Relaxed structures from a DFT study of an O dangling bond (backed by two Hf) near the interface of amorphous HfO2 on monolayer WS2

They can include metastable forms and reference structures, such as a clean host or a free molecule. Learned potentials proposed many of the starting structures, and made any amorphous part.

A periodic cell (H15Hf92O192S64W32, charge -1), relaxed in HSE06+D3(BJ):
395
Lattice="12.6809 10.9819 0 -12.6808 10.9819 0 0 0 19.6542" pbc="T T T"
S 1.303 1.366 1.539
S -3.448 4.097 1.534
S -0.273 4.1 1.532
S -1.863 6.845 1.507
S -5.051 6.856 1.518
S 1.312 6.854 1.527
S 7.633 6.868 1.535
S -9.789 9.615 1.534
S -3.455 9.622 1.54
S -0.267 9.614 1.508
S 2.9 9.616 1.539
S 1.304 12.349 1.546
S 7.631 12.343 1.539
S -8.222 12.353 1.544
S -5.052 12.352 1.528
S -6.635 15.096 1.537
S -3.447 15.087 1.539
S -0.276 15.087 1.54
S 6.044 15.087 1.536
S -1.869 17.834 1.52
S 1.305 17.835 1.529
S -0.277 20.591 1.513
S 2.882 4.107 1.559
S 4.458 6.873 1.562
S -6.636 9.611 1.55
S 6.054 9.611 1.566
S 9.221 9.622 1.552
S 4.462 12.35 1.552
S 10.814 12.349 1.556
S -1.862 12.357 1.553
S 2.879 15.087 1.562
S 4.451 17.851 1.557
W -1.851 8.681 3.049
W -0.277 0.441 3.086
W -1.862 3.205 3.094
W 1.299 3.19 3.104
W -6.628 5.943 3.081
W -3.46 5.942 3.061
W -0.278 5.94 3.07
W 2.884 5.942 3.098
W 6.054 5.947 3.089
W -8.214 8.695 3.098
W -5.05 8.682 3.074
W 1.307 8.686 3.07
W 4.47 8.695 3.107
W 7.641 8.69 3.098
W -9.803 11.437 3.099
W -6.633 11.438 3.092
W -3.466 11.444 3.082
W -0.279 11.423 3.088
W 2.879 11.437 3.105
W 6.05 11.438 3.106
W 9.216 11.435 3.097
W -8.21 14.179 3.099
W -5.045 14.183 3.077
W -1.864 14.189 3.099
W 1.297 14.173 3.109
W 4.469 14.178 3.103
W 7.637 14.179 3.079
W -3.462 16.927 3.074
W -0.281 16.925 3.078
W 2.881 16.924 3.098
W -1.864 19.671 3.065
W 1.303 19.667 3.07
S 1.285 1.353 4.644
S -3.459 4.124 4.629
S -0.282 4.13 4.64
S -5.037 6.857 4.62
S -1.878 6.855 4.598
S 1.299 6.86 4.633
S 4.475 6.857 4.648
S 7.644 6.859 4.638
S -9.807 9.599 4.641
S -6.62 9.602 4.646
S -3.445 9.578 4.586
S -0.276 9.579 4.607
S 2.874 9.598 4.646
S 9.238 9.591 4.635
S -1.883 12.343 4.635
S 1.283 12.335 4.648
S 10.805 12.344 4.631
S -5.05 12.357 4.636
S 7.636 12.359 4.649
S -6.619 15.1 4.637
S -3.463 15.104 4.634
S -0.284 15.113 4.646
S 6.063 15.102 4.635
S -1.88 17.842 4.61
S 1.299 17.845 4.636
S 4.476 17.84 4.641
S -0.277 20.565 4.61
S 2.891 4.113 4.654
S 6.061 9.605 4.662
S -8.214 12.349 4.65
S 4.465 12.352 4.658
S 2.891 15.097 4.657
H -3.64 10.095 6.705
H -1.429 7.428 6.986
H -1.417 18.434 6.976
H -3.707 3.439 7.176
O -10.21 13.005 7.226
O 2.459 13.027 7.233
H -3.668 14.379 7.15
O -0.642 2.609 7.32
O -0.816 10.654 7.276
O 12.026 10.676 7.257
O -0.645 13.55 7.348
O -0.554 7.518 7.371
O -3.553 10.777 7.375
O 9.259 10.801 7.39
H 6.276 16.438 7.443
O -0.537 18.497 7.358
Hf 10.739 12.093 7.541
H -6.389 16.42 7.504
O 1.589 4.769 7.628
O -5.964 6.312 7.56
O 6.701 6.31 7.605
Hf -1.981 12.176 7.573
O 1.58 15.752 7.628
O 3.612 6.633 7.664
O 3.621 17.606 7.652
O -8.374 9.796 7.843
O 4.281 9.818 7.836
O -7.366 14.87 7.82
O 5.311 14.894 7.803
O -3.738 13.787 7.912
O -10.763 9.771 8
O 1.883 9.792 7.975
O 8.873 13.873 7.966
Hf 1.006 2.855 8.312
Hf 3.58 4.738 8.307
Hf -9.602 11.509 8.339
Hf 3.074 11.521 8.331
O -7.522 12.074 8.28
O 5.142 12.112 8.26
Hf 1.018 13.849 8.348
Hf 3.579 15.723 8.302
O -1.684 15.989 8.345
O -1.687 5.023 8.369
Hf -0.047 9.29 8.42
Hf -0.033 20.263 8.426
O -5.131 8.969 8.522
O 7.504 9.009 8.482
Hf 0.093 5.824 8.587
Hf 3.233 8.241 8.65
Hf 0.09 16.815 8.576
Hf -9.433 8.229 8.655
Hf -6.113 13.575 8.684
Hf 6.581 13.612 8.669
Hf 5.954 10.256 8.848
Hf -6.713 10.211 8.871
O 1.271 7.533 9.077
O 1.288 18.499 9.079
Hf 9.116 10.119 9.245
O 7.466 11.695 9.239
O 1.065 1.137 9.317
Hf -5.494 7.021 9.29
Hf 7.192 7.116 9.287
O -5.195 11.658 9.278
O 1.032 12.115 9.317
O -1.989 8.841 9.427
Hf -3.595 10.049 9.435
O -3.602 17.403 9.429
O -1.98 19.813 9.39
O -3.583 6.438 9.454
O -2.232 11.699 9.468
O 10.565 11.695 9.474
O 2.974 3.216 9.601
Hf -3.09 4.402 9.62
O -7.396 8.074 9.595
O 5.261 8.1 9.598
O 2.949 14.2 9.602
O -5.197 15.326 9.588
Hf -3.081 15.397 9.615
O 7.444 15.433 9.602
O 0.558 4.256 9.897
O 0.548 15.244 9.903
O 3.686 5.553 10.192
O 3.706 16.53 10.192
O -9.517 11.168 10.348
O 3.147 11.17 10.335
O 0.426 9.717 10.373
O 0.445 20.691 10.381
O -0.487 6.547 10.473
O 5.949 13.544 10.536
O -0.491 17.531 10.454
O -1.588 3.203 10.607
O -6.743 13.516 10.554
O -1.594 14.181 10.608
O 3.036 8.293 10.775
O 8.417 8.512 10.844
O -6.897 10.557 10.804
O 5.769 10.595 10.785
O 3.05 19.277 10.779
O -4.232 8.537 10.886
Hf -2.488 18.361 10.91
Hf -2.471 7.346 10.96
O 8.551 13.646 11.008
O -6.202 6.238 11.138
O 6.473 6.214 11.081
O -4.142 13.614 11.076
Hf 0.87 7.955 11.195
Hf -11.517 11.513 11.202
Hf 1.161 11.514 11.206
Hf 0.872 18.922 11.193
Hf 4.604 6.978 11.306
O -3.815 10.923 11.342
O 8.862 10.931 11.273
Hf 10.302 12.539 11.317
Hf -2.39 12.553 11.35
Hf 4.604 17.966 11.324
O -2.428 5.348 11.401
Hf 7.114 12.056 11.414
O -2.431 16.344 11.375
Hf 2.95 3.987 11.468
Hf -5.591 12.046 11.458
Hf 2.945 14.979 11.473
Hf -0.49 4.669 11.64
Hf -5.837 15.14 11.575
Hf 6.837 15.151 11.585
Hf -0.499 15.667 11.641
Hf -8.651 10.202 11.884
Hf 4.032 10.199 11.865
O 1.511 5.407 11.988
O 1.508 16.407 11.98
O 1.798 2.304 12.12
O -1.048 8.265 12.148
O 1.793 13.289 12.115
O -1.051 19.239 12.125
O -0.637 0.785 12.221
O -0.643 11.757 12.223
O 4.888 4.249 12.31
O 4.881 15.226 12.318
O -7.474 8.605 12.52
O 5.214 8.606 12.496
O 2.065 10.24 12.499
O -10.608 10.255 12.515
Hf 8.268 9.312 12.726
Hf -4.408 9.302 12.791
O -3.399 7.404 13.025
O 1.521 7.881 13.047
O 6.872 13.417 13.05
O -3.406 18.398 13.002
O 1.522 18.872 13.048
O -4.489 4.69 13.066
O -8.119 11.629 13.063
O 4.523 11.612 13.075
O -5.821 13.421 13.077
O -4.49 15.675 13.058
O 3.771 6.546 13.163
O -5.542 10.877 13.21
O 7.128 10.878 13.163
O 3.766 17.523 13.172
O -2.864 12.687 13.333
O 9.801 12.685 13.305
O -0.365 3.598 13.389
O -0.37 14.585 13.383
O 9.955 9.847 13.515
O -2.718 9.838 13.552
O 2.796 4.029 13.705
O -0.478 6.169 13.687
O 2.782 15.019 13.701
O -0.479 17.154 13.685
Hf 1.796 6.074 14.001
Hf 1.785 17.062 14.004
Hf -1.63 18.947 14.047
Hf -1.616 7.952 14.079
Hf 11.177 11.357 14.142
Hf 1.334 2.606 14.158
O -6.649 5.967 14.23
O 6.036 5.972 14.219
Hf -1.489 11.351 14.16
Hf 1.327 13.591 14.155
Hf 5.038 7.761 14.34
Hf -4.133 14.02 14.303
Hf 8.551 14.012 14.297
Hf -4.613 6.298 14.428
Hf -7.651 7.755 14.36
O -5.49 8.325 14.42
O 7.192 8.332 14.395
Hf 1.618 9.452 14.395
Hf 5.912 11.893 14.435
Hf -4.611 17.294 14.412
Hf 1.61 20.44 14.402
Hf 4.651 4.487 14.46
Hf -6.768 11.894 14.469
Hf 4.64 15.472 14.464
O -0.423 20.587 14.536
O -0.416 9.594 14.56
O -10.956 11.53 14.696
O 1.708 11.528 14.682
O -9.117 9.102 14.864
O 3.57 9.106 14.853
O 4.809 13.506 15.149
Hf -1.099 4.795 15.19
O -2.667 6.193 15.165
O -7.876 13.504 15.164
Hf -1.103 15.783 15.2
O -2.662 17.19 15.15
O 0.956 4.566 15.342
O 0.95 15.548 15.342
O -0.224 1.77 15.362
O 1.372 7.54 15.392
O -0.23 12.755 15.364
O 1.352 18.525 15.394
O -2.478 3.287 15.466
O -4.845 4.548 15.542
O 3.446 5.832 15.496
O 7.537 12.786 15.549
O -2.482 14.276 15.478
O -4.843 15.542 15.534
O 3.439 16.821 15.501
O -5.141 12.793 15.563
O -6.964 10.314 15.688
O 5.725 10.321 15.668
O -2.481 11.531 15.835
O 10.2 11.537 15.826
O -2.713 8.719 15.907
O 9.975 8.729 15.893
O 2.28 2.602 16.13
O 2.279 13.581 16.118
O -7.431 7.819 16.391
O 5.255 7.825 16.373
O -0.676 6.538 16.459
O -4.821 6.958 16.511
O 7.866 6.97 16.499
O -0.677 17.495 16.488
Hf -5.609 8.918 16.607
Hf 7.074 8.927 16.579
O -7.376 15.51 16.622
O 5.299 15.507 16.62
O -11.022 9.68 16.663
O 1.665 9.678 16.658
Hf -11.381 11.714 16.734
Hf 1.301 11.711 16.727
Hf -8.782 9.515 16.87
Hf 3.906 9.514 16.859
Hf -1.442 2.099 17.047
Hf -2.483 7.125 17.141
Hf -1.44 13.076 17.054
Hf -8.433 13.45 17.12
Hf 4.252 13.445 17.108
Hf -2.482 18.119 17.131
O -0.835 4.086 17.173
O -4.59 10.531 17.19
O 8.094 10.53 17.186
O -0.832 15.055 17.18
Hf 1.242 3.992 17.309
Hf 0.851 7.73 17.262
O -9.326 11.525 17.324
O 3.357 11.523 17.31
Hf 1.244 14.968 17.308
Hf -5.461 16.078 17.347
Hf 0.849 18.707 17.269
Hf -5.466 5.085 17.353
Hf -2.402 10.191 17.372
Hf 10.282 10.197 17.365
O -0.594 11.12 17.43
O 12.085 11.128 17.43
Hf 3.819 5.991 17.464
Hf 7.762 12.549 17.514
Hf -4.917 12.554 17.527
Hf 3.815 16.97 17.471
O 3.08 7.919 17.819
O 3.072 18.9 17.826
O 1.654 5.927 17.874
O -6.863 12.565 17.943
O 5.818 12.562 17.935
O 1.659 16.9 17.878
O -1.03 19.459 17.943
O 0.569 2.225 18.029
O -1.038 8.468 17.957
O 0.577 13.196 18.028
O 3.266 4.005 18.068
O 5.66 9.471 18.148
O 3.267 14.976 18.064
O -7.027 9.472 18.164
O -2.924 12.271 18.212
O 9.755 12.276 18.201
O -4.848 14.438 18.156
O 7.83 14.429 18.161
O -3.495 16.66 18.243
O -3.498 5.67 18.254
O -3.665 8.53 18.296
O 9.037 8.538 18.298
O -7.003 6.089 18.548
O 5.683 6.105 18.54
H 5.843 10.347 18.51
H -6.846 10.352 18.516
H -3.123 15.874 18.647
H -3.129 4.881 18.657
H -6.841 6.861 19.094
H 5.844 6.887 19.071
H -3.761 8.409 19.241
H 8.951 8.421 19.245
